Relaxed structures: I41/amd TbAsO4(100) on I-42d CuAlS2(101)

2 cells of TbAsO4(100) on 3 of CuAlS2(101), with [001] along [11-1]; the film is strained by +2.3% and +1.5% in the plane and −0.8% along its normal. The learned potential PET-MAD placed the film on the substrate, for up to three pairs of terminations. DFT then relaxed up to 6 Å on each side of the interface, with the rest of the substrate held and the rest of the film rigid, and the same atoms of each slab alone.

The interface (24 Al, 24 As, 24 Cu, 96 O, 48 S and 24 Tb atoms), relaxed in r2SCAN+rVV10:
240
Lattice="-2.6386 5.8518 0 -13.193 -5.8518 0 0 0 53.76" pbc="T T F"
S -14.845 -1.872 7.232
S -9.568 -1.872 7.232
S -4.291 -1.872 7.232
Cu -13.29 -3.168 7.841
Cu -8.013 -3.168 7.841
Cu -5.374 2.683 7.841
Cu -13.519 -0.597 8.47
Cu -8.242 -0.597 8.47
Cu -2.965 -0.597 8.47
S -11.763 -4.327 8.77
S -9.125 1.525 8.77
S -3.848 1.525 8.77
Al -10.469 -2.465 9.174
Al -7.831 3.387 9.174
Al -2.554 3.387 9.174
S -11.804 -0.74 9.887
S -6.527 -0.74 9.887
S -3.888 5.112 9.887
Al -13.202 -4.789 10.469
Al -10.564 1.062 10.469
Al -5.286 1.062 10.469
S -9.246 -3.051 11.027
S -6.608 2.801 11.027
S -1.331 2.801 11.027
Cu -13.194 -1.281 11.63
Cu -7.917 -1.281 11.63
Cu -5.279 4.571 11.63
S -14.547 0.474 12.225
S -9.27 0.474 12.225
S -3.993 0.474 12.225
Cu -10.554 -3.618 12.814
Cu -7.916 2.234 12.814
Cu -2.639 2.234 12.814
S -11.874 -1.842 13.434
S -6.596 -1.842 13.434
S -3.958 4.01 13.434
Al -10.554 -0.097 13.992
Al -5.277 -0.097 13.992
Al -2.639 5.755 13.992
S -11.839 1.663 14.58
S -6.562 1.664 14.58
S -1.285 1.664 14.58
Al -13.193 -2.428 15.169
Al -7.916 -2.428 15.169
Al -5.277 3.424 15.169
S -14.512 -0.683 15.727
S -9.235 -0.683 15.727
S -3.958 -0.683 15.727
Cu -13.193 1.093 16.347
Cu -7.916 1.093 16.347
Cu -2.639 1.093 16.347
S -11.908 -2.999 16.936
S -9.27 2.853 16.936
S -3.993 2.853 16.936
Cu -10.554 -1.238 17.524
Cu -5.277 -1.238 17.524
Cu -2.639 4.614 17.524
S -11.874 0.538 18.144
S -6.596 0.538 18.144
S -1.319 0.538 18.144
Al -13.193 -3.569 18.702
Al -10.554 2.283 18.702
Al -5.277 2.283 18.702
S -14.477 -1.809 19.291
S -9.2 -1.809 19.291
S -6.562 4.043 19.291
Al -7.868 -0.08 19.902
Al -13.208 -0.048 19.858
Al -2.648 -0.028 19.877
S -9.178 1.678 20.387
S -3.927 1.751 20.429
S -11.911 -4.178 20.491
Cu -10.5 -2.432 21.137
Cu -7.854 3.409 21.074
Cu -2.615 3.528 21.16
S -11.974 -0.691 21.604
S -6.521 -0.652 21.621
S -1.386 -0.535 21.668
Cu -10.398 0.871 22.123
Cu -5.274 1.194 22.181
Cu -13.21 -4.624 22.417
S -8.962 -3.112 22.704
S -6.561 2.963 22.909
S -1.439 2.949 23.084
Al -7.731 -1.323 23.421
Al -2.833 -0.943 23.379
Al -13.234 -1.133 23.476
Al -10.93 -3.28 23.674
S -9.062 0.371 23.873
S -4.148 0.704 24.111
S -11.824 -5.222 24.227
Al -7.773 2.003 24.583
Al -3.069 2.592 24.693
S -11.559 -1.583 24.806
S -4.034 4.603 25.03
S -6.542 -2.17 25.2
O -6.941 1.252 26.037
O -3.147 2.462 26.507
O -13.508 -2.643 26.64
O -9.843 -0.183 26.708
O -12.905 0.119 27.619
O -10.325 -2.942 27.652
O -3.759 -0.044 27.691
As -7.116 1.727 27.651
Tb -12.288 -4.268 27.791
As -13.655 -1.42 27.763
As -9.621 -1.381 27.839
Tb -5.747 -1.358 27.788
As -2.939 1.418 27.821
O -6.337 3.221 27.79
Tb -4.296 4.383 27.789
O -15.255 -0.841 27.892
Tb -10.954 1.474 27.857
O -8.014 -1.902 28.026
O -1.349 0.885 27.966
O -8.706 2.164 28.004
O -6.529 0.565 28.729
O -3.523 2.483 29.01
O -13.056 -2.323 29.098
O -10.251 -0.486 29.162
O -12.045 -4.736 30.008
O -5.504 -1.757 30.02
O -11.26 1.94 30.034
O -4.648 4.853 30.018
O -15.038 -1.46 31.244
O -8.425 1.475 31.202
O -1.696 1.582 31.245
O -6.07 2.495 31.214
As -7.692 3.004 31.249
Tb -12.956 -2.866 31.274
As -9.039 -2.845 31.288
O -10.658 -2.373 31.334
O -8.273 -1.332 31.273
O -12.659 -0.431 31.322
As -14.276 0.055 31.273
Tb -10.371 0.069 31.301
Tb -6.396 0.082 31.25
As -2.445 0.062 31.269
O -4.072 0.557 31.264
Tb -3.733 2.996 31.271
O -12.085 -4.782 32.554
O -5.488 -1.856 32.554
O -11.231 1.977 32.554
O -4.634 4.903 32.554
O -13.206 -2.414 33.488
O -10.109 -0.394 33.488
O -6.61 0.512 33.488
O -3.513 2.532 33.488
Tb -12.328 -4.325 34.774
O -10.428 -2.946 34.776
O -8.051 -1.879 34.774
As -13.638 -1.388 34.773
As -9.679 -1.419 34.774
Tb -5.731 -1.399 34.774
O -15.265 -0.926 34.772
O -3.832 -0.02 34.776
O -12.887 0.137 34.773
O -1.455 1.047 34.774
Tb -10.99 1.517 34.774
As -7.042 1.537 34.773
As -3.083 1.507 34.774
O -8.669 2 34.772
O -6.291 3.063 34.773
Tb -4.393 4.443 34.774
O -13.21 -2.412 36.06
O -10.106 -0.393 36.059
O -6.613 0.514 36.06
O -3.51 2.533 36.059
O -12.088 -4.783 36.994
O -5.492 -1.857 36.994
O -11.227 1.975 36.994
O -4.631 4.901 36.994
Tb -12.969 -2.872 38.279
As -9.021 -2.852 38.278
O -10.648 -2.389 38.277
O -15.046 -1.483 38.281
O -8.27 -1.326 38.279
O -12.669 -0.417 38.279
As -14.297 0.044 38.279
Tb -10.349 0.064 38.28
Tb -6.372 0.054 38.279
As -2.424 0.074 38.278
O -4.051 0.537 38.277
O -8.449 1.443 38.281
O -1.673 1.6 38.279
O -6.072 2.51 38.279
As -7.701 2.97 38.279
Tb -3.752 2.99 38.28
O -12.085 -4.782 39.565
O -5.488 -1.856 39.565
O -11.231 1.977 39.565
O -4.634 4.903 39.565
O -13.206 -2.414 40.499
O -10.109 -0.394 40.499
O -6.61 0.512 40.499
O -3.513 2.532 40.499
Tb -12.312 -4.336 41.781
O -10.417 -2.93 41.774
O -8.04 -1.882 41.777
As -13.65 -1.395 41.776
As -9.666 -1.413 41.776
Tb -5.715 -1.411 41.781
O -15.277 -0.925 41.776
O -3.82 -0.004 41.774
O -12.901 0.122 41.773
O -1.443 1.043 41.777
Tb -11.002 1.529 41.781
As -7.054 1.531 41.776
As -3.07 1.513 41.776
O -8.68 2 41.776
O -6.304 3.048 41.773
Tb -4.406 4.455 41.781
O -13.177 -2.436 43.037
O -10.139 -0.37 43.036
O -6.58 0.489 43.037
O -3.543 2.556 43.036
O -12.078 -4.851 43.971
O -8.6 -3.812 43.971
O -5.482 -1.925 43.971
O -2.003 -0.886 43.971
Tb -12.932 -2.971 45.197
Tb -6.336 -0.045 45.197
Tb -10.385 0.158 45.198
Tb -3.788 3.084 45.198
As -9.035 -2.846 45.341
O -10.665 -2.311 45.343
O -14.977 -1.534 45.344
O -8.34 -1.279 45.345
O -12.652 -0.501 45.345
As -14.283 0.033 45.34
As -2.439 0.08 45.341
O -4.069 0.615 45.343
O -8.381 1.392 45.344
O -1.744 1.647 45.345
O -6.055 2.425 45.345
As -7.687 2.959 45.34
O -12.132 -4.732 46.504
O -5.536 -1.806 46.504
O -11.186 1.919 46.506
O -4.59 4.845 46.506

The strained slab of I41/amd TbAsO4(100) alone (24 As, 96 O and 24 Tb atoms), relaxed in r2SCAN+rVV10:
144
Lattice="-2.6386 5.8518 0 -13.193 -5.8518 0 0 0 33.6" pbc="T T F"
O -13.161 -2.491 6.805
O -10.152 -0.37 6.805
O -6.564 0.436 6.805
O -3.556 2.556 6.805
O -10.358 -3.018 7.971
O -8.033 -1.986 7.969
As -9.664 -1.45 7.975
As -13.649 -1.41 7.975
O -15.28 -0.874 7.969
O -3.762 -0.092 7.971
O -12.954 0.158 7.97
O -1.437 0.94 7.969
As -7.052 1.516 7.974
As -3.068 1.476 7.975
O -8.683 2.052 7.968
O -6.358 3.084 7.971
Tb -12.356 -4.266 8.11
Tb -5.759 -1.339 8.109
Tb -10.957 1.405 8.109
Tb -4.361 4.331 8.109
O -13.219 -2.369 9.344
O -10.094 -0.49 9.344
O -6.622 0.557 9.344
O -3.497 2.436 9.344
O -12.119 -4.783 10.288
O -5.522 -1.857 10.288
O -11.193 1.924 10.288
O -4.597 4.85 10.288
Tb -12.98 -2.886 11.544
As -9.029 -2.885 11.549
O -10.656 -2.416 11.542
O -8.279 -1.369 11.549
O -12.656 -0.442 11.543
As -14.283 0.027 11.55
Tb -10.332 0.028 11.545
Tb -6.383 0.04 11.544
As -2.432 0.041 11.549
O -4.059 0.51 11.542
O -1.682 1.557 11.549
O -6.06 2.484 11.543
As -7.687 2.954 11.55
Tb -3.735 2.954 11.545
O -15.033 -1.489 11.55
O -8.437 1.437 11.55
O -12.083 -4.807 12.828
O -5.487 -1.881 12.828
O -11.229 1.951 12.828
O -4.632 4.877 12.828
O -13.204 -2.439 13.762
O -10.107 -0.419 13.762
O -6.608 0.487 13.762
O -3.511 2.507 13.762
Tb -12.326 -4.351 15.048
O -8.05 -1.905 15.048
As -13.636 -1.414 15.047
As -9.677 -1.444 15.048
Tb -5.729 -1.425 15.048
O -15.263 -0.951 15.046
O -12.886 0.111 15.047
O -1.453 1.021 15.048
Tb -10.988 1.492 15.048
As -7.04 1.512 15.047
As -3.081 1.482 15.048
O -8.667 1.975 15.046
O -6.289 3.037 15.047
Tb -4.391 4.418 15.048
O -10.426 -2.971 15.05
O -3.83 -0.045 15.05
O -13.208 -2.438 16.334
O -10.104 -0.418 16.333
O -6.611 0.488 16.334
O -3.508 2.507 16.333
O -12.086 -4.808 17.268
O -5.49 -1.882 17.268
O -11.225 1.949 17.268
O -4.629 4.876 17.268
Tb -12.967 -2.897 18.553
As -9.019 -2.877 18.552
O -10.646 -2.414 18.551
O -15.044 -1.508 18.555
O -8.268 -1.352 18.553
O -12.667 -0.442 18.553
As -14.295 0.019 18.553
Tb -10.347 0.038 18.554
Tb -6.37 0.029 18.553
As -2.422 0.049 18.552
O -4.049 0.512 18.551
O -8.448 1.418 18.555
O -1.672 1.574 18.553
O -6.071 2.484 18.553
As -7.699 2.944 18.553
Tb -3.751 2.964 18.554
O -12.083 -4.807 19.839
O -5.487 -1.881 19.839
O -11.229 1.951 19.839
O -4.632 4.877 19.839
O -13.204 -2.439 20.773
O -10.107 -0.419 20.773
O -6.608 0.487 20.773
O -3.511 2.507 20.773
O -10.415 -2.956 22.048
As -13.648 -1.42 22.05
O -15.275 -0.951 22.05
O -3.818 -0.03 22.048
O -12.899 0.096 22.047
As -7.052 1.506 22.05
O -8.678 1.975 22.05
O -6.302 3.022 22.047
Tb -12.31 -4.362 22.055
O -8.038 -1.908 22.051
As -9.665 -1.438 22.05
Tb -5.713 -1.436 22.055
O -1.441 1.018 22.051
Tb -11 1.504 22.055
As -3.068 1.487 22.05
Tb -4.404 4.43 22.055
O -13.175 -2.462 23.311
O -10.137 -0.395 23.31
O -6.578 0.464 23.311
O -3.541 2.53 23.31
O -12.076 -4.876 24.245
O -5.48 -1.95 24.245
O -11.236 2.015 24.245
O -4.64 4.941 24.245
Tb -12.931 -2.997 25.471
Tb -6.334 -0.071 25.471
Tb -10.383 0.133 25.472
Tb -3.786 3.059 25.472
As -9.033 -2.871 25.615
O -10.664 -2.336 25.617
O -14.975 -1.56 25.618
O -8.338 -1.304 25.619
O -12.65 -0.526 25.619
As -14.281 0.008 25.614
As -2.437 0.055 25.615
O -4.067 0.59 25.617
O -8.379 1.366 25.618
O -1.742 1.622 25.619
O -6.053 2.4 25.619
As -7.685 2.934 25.614
O -12.13 -4.757 26.779
O -5.534 -1.831 26.779
O -11.184 1.894 26.78
O -4.588 4.82 26.78

The interface (24 Al, 24 As, 24 Cu, 96 O, 48 S and 24 Tb atoms), relaxed in r2SCAN+rVV10:
240
Lattice="-2.6386 5.8518 0 -13.193 -5.8518 0 0 0 53.76" pbc="T T F"
S -11.865 -4.226 7.123
S -9.227 1.626 7.123
S -3.95 1.626 7.123
S -11.886 -0.674 8.055
S -6.609 -0.674 8.055
S -3.97 5.178 8.055
Al -10.968 -2.648 8.281
Al -8.329 3.203 8.281
Al -3.052 3.203 8.281
Al -13.182 -4.879 8.761
Al -10.543 0.973 8.761
Al -5.266 0.973 8.761
S -14.42 -3.061 9.464
S -9.143 -3.061 9.464
S -6.504 2.791 9.464
Cu -13.037 -1.278 9.923
Cu -7.759 -1.278 9.923
Cu -5.121 4.574 9.923
S -14.541 0.417 10.577
S -9.264 0.417 10.577
S -3.987 0.417 10.577
Cu -10.596 -3.644 11.127
Cu -7.958 2.208 11.127
Cu -2.68 2.208 11.127
S -11.861 -1.848 11.804
S -6.584 -1.848 11.804
S -3.945 4.004 11.804
Al -10.554 -0.097 12.351
Al -5.277 -0.097 12.351
Al -2.639 5.755 12.351
S -11.839 1.663 12.94
S -6.562 1.664 12.94
S -1.285 1.664 12.94
Al -13.193 -2.428 13.529
Al -7.916 -2.428 13.529
Al -5.277 3.424 13.529
S -14.512 -0.683 14.087
S -9.235 -0.683 14.087
S -3.958 -0.683 14.087
Cu -13.193 1.093 14.707
Cu -7.916 1.093 14.707
Cu -2.639 1.093 14.707
S -11.908 -2.999 15.295
S -9.27 2.853 15.295
S -3.993 2.853 15.295
Cu -10.554 -1.238 15.884
Cu -5.277 -1.238 15.884
Cu -2.639 4.614 15.884
S -11.874 0.538 16.504
S -6.596 0.538 16.504
S -1.319 0.538 16.504
Al -13.193 -3.569 17.062
Al -10.554 2.283 17.062
Al -5.277 2.283 17.062
S -14.477 -1.809 17.65
S -9.2 -1.809 17.65
S -6.562 4.043 17.65
Al -13.193 -0.048 18.239
Al -7.916 -0.048 18.239
Al -2.639 -0.048 18.239
S -11.874 -4.156 18.797
S -9.235 1.696 18.797
S -3.958 1.696 18.797
Cu -10.554 -2.38 19.417
Cu -7.916 3.472 19.417
Cu -2.639 3.472 19.417
S -11.917 -0.618 20.018
S -6.606 -0.624 19.995
S -3.972 5.249 19.991
Cu -13.234 -4.657 20.596
Cu -5.281 1.143 20.58
Cu -10.478 1.078 20.658
S -9.194 -2.974 21.137
S -6.562 2.921 21.207
S -1.367 2.969 21.267
Al -2.631 -1.167 21.747
Al -7.812 -1.323 21.779
Al -13.251 -1.119 21.775
S -3.832 0.662 22.28
S -11.917 -5.222 22.391
S -9.036 0.498 22.354
Al -10.509 -3.484 22.9
Al -7.657 2.176 23.067
Al -2.686 2.462 23.059
S -11.773 -1.634 23.44
S -6.369 -1.883 23.459
S -4.037 4.226 23.588
Cu -5.383 0.096 23.687
Cu -10.806 0.467 23.663
Cu -0.333 0.405 23.97
Cu -13.262 -2.774 24.452
S -9.553 -4.064 24.748
Cu -7.743 -2.939 24.7
S -6.643 1.402 24.907
Cu -5.592 3.379 24.864
S -1.721 1.875 24.984
O -6.565 3.676 26.646
O -7.352 -3.081 26.719
O -0.864 -0.302 26.659
O -13.45 0.391 26.797
O -10.331 -2.696 27.801
O -10.416 0.069 27.771
O -3.834 2.971 27.849
As -11.077 -4.242 27.903
O -12.686 -3.666 27.941
As -4.467 -1.197 27.897
O -6.104 -0.714 27.888
O -3.778 0.355 27.904
Tb -1.763 1.541 27.923
As -9.688 1.611 27.903
Tb -5.81 1.735 27.918
As -3.089 4.508 27.889
O -14.669 -1.901 27.993
Tb -8.379 -1.359 27.993
Tb -12.425 -1.256 28.006
O -8.076 1.079 27.993
O -7.585 -3.28 29.218
O -0.938 -0.35 29.209
O -6.686 3.6 29.183
O -13.182 0.715 29.272
O -5.585 1.21 30.149
O -12.127 -1.724 30.174
O -8.648 -0.88 30.164
O -2.032 2.039 30.159
O -12.444 -4.288 31.423
As -11.689 -2.776 31.438
Tb -7.76 -2.765 31.432
O -5.865 -1.353 31.405
O -14.933 -1.244 31.412
O -3.489 -0.319 31.404
Tb -13.032 0.156 31.436
As -9.09 0.174 31.43
As -5.114 0.168 31.41
Tb -1.16 0.161 31.41
O -10.712 0.648 31.434
O -8.339 1.69 31.412
Tb -6.435 3.099 31.412
As -2.491 3.088 31.414
O -4.119 3.569 31.416
O -10.064 -3.242 31.462
O -12.141 -1.751 32.706
O -8.648 -0.845 32.706
O -5.545 1.175 32.706
O -2.052 2.081 32.706
O -7.527 -3.215 33.64
O -0.93 -0.289 33.64
O -13.262 0.617 33.64
O -6.666 3.543 33.64
As -11.055 -4.21 34.925
O -12.683 -3.747 34.923
O -10.305 -2.685 34.925
O -14.704 -1.775 34.926
Tb -12.384 -1.295 34.926
Tb -8.407 -1.304 34.925
As -4.459 -1.284 34.925
O -6.086 -0.821 34.923
O -10.484 0.085 34.928
O -3.708 0.241 34.925
O -8.107 1.151 34.926
As -9.736 1.612 34.926
Tb -5.787 1.631 34.926
Tb -1.811 1.622 34.925
O -3.888 3.011 34.928
As -3.139 4.537 34.926
O -7.523 -3.214 36.211
O -0.927 -0.288 36.211
O -13.266 0.618 36.212
O -6.669 3.544 36.212
O -12.144 -1.752 37.145
O -8.645 -0.846 37.146
O -5.548 1.174 37.145
O -2.048 2.079 37.146
O -12.463 -4.304 38.433
O -10.086 -3.238 38.431
As -11.714 -2.777 38.431
Tb -7.766 -2.758 38.431
O -5.867 -1.378 38.433
O -14.922 -1.222 38.431
O -3.49 -0.312 38.431
As -5.118 0.149 38.431
Tb -13.025 0.159 38.431
As -9.077 0.179 38.43
Tb -1.17 0.168 38.431
O -10.704 0.642 38.429
O -8.326 1.704 38.431
Tb -6.428 3.085 38.431
As -2.48 3.105 38.43
O -4.107 3.568 38.429
O -12.141 -1.751 39.716
O -8.648 -0.845 39.717
O -5.545 1.175 39.716
O -2.052 2.081 39.717
O -7.527 -3.215 40.651
O -0.93 -0.289 40.651
O -13.262 0.617 40.651
O -6.666 3.543 40.651
As -11.068 -4.216 41.927
O -12.694 -3.747 41.928
O -10.318 -2.7 41.925
O -14.692 -1.778 41.928
Tb -12.368 -1.306 41.933
Tb -8.42 -1.292 41.933
As -4.471 -1.29 41.927
O -6.098 -0.821 41.928
O -10.473 0.1 41.925
O -3.722 0.226 41.925
O -8.096 1.148 41.928
As -9.723 1.617 41.928
Tb -5.771 1.62 41.933
Tb -1.823 1.634 41.933
O -3.876 3.026 41.925
As -3.126 4.543 41.928
O -7.557 -3.191 43.188
O -0.96 -0.266 43.188
O -13.233 0.594 43.188
O -6.636 3.52 43.188
O -12.134 -1.82 44.123
O -8.656 -0.781 44.123
O -5.538 1.106 44.123
O -2.059 2.145 44.123
Tb -7.802 -2.663 45.349
Tb -12.989 0.059 45.349
Tb -1.206 0.263 45.349
Tb -6.392 2.985 45.349
O -12.395 -4.356 45.496
O -10.069 -3.322 45.496
As -11.701 -2.788 45.492
O -5.798 -1.43 45.496
O -14.993 -1.174 45.496
O -3.473 -0.396 45.496
As -5.104 0.138 45.492
As -9.091 0.185 45.492
O -10.722 0.72 45.495
O -8.396 1.752 45.496
As -2.495 3.111 45.492
O -4.125 3.646 45.495
O -12.188 -1.701 46.656
O -8.604 -0.902 46.658
O -5.592 1.225 46.656
O -2.007 2.024 46.658
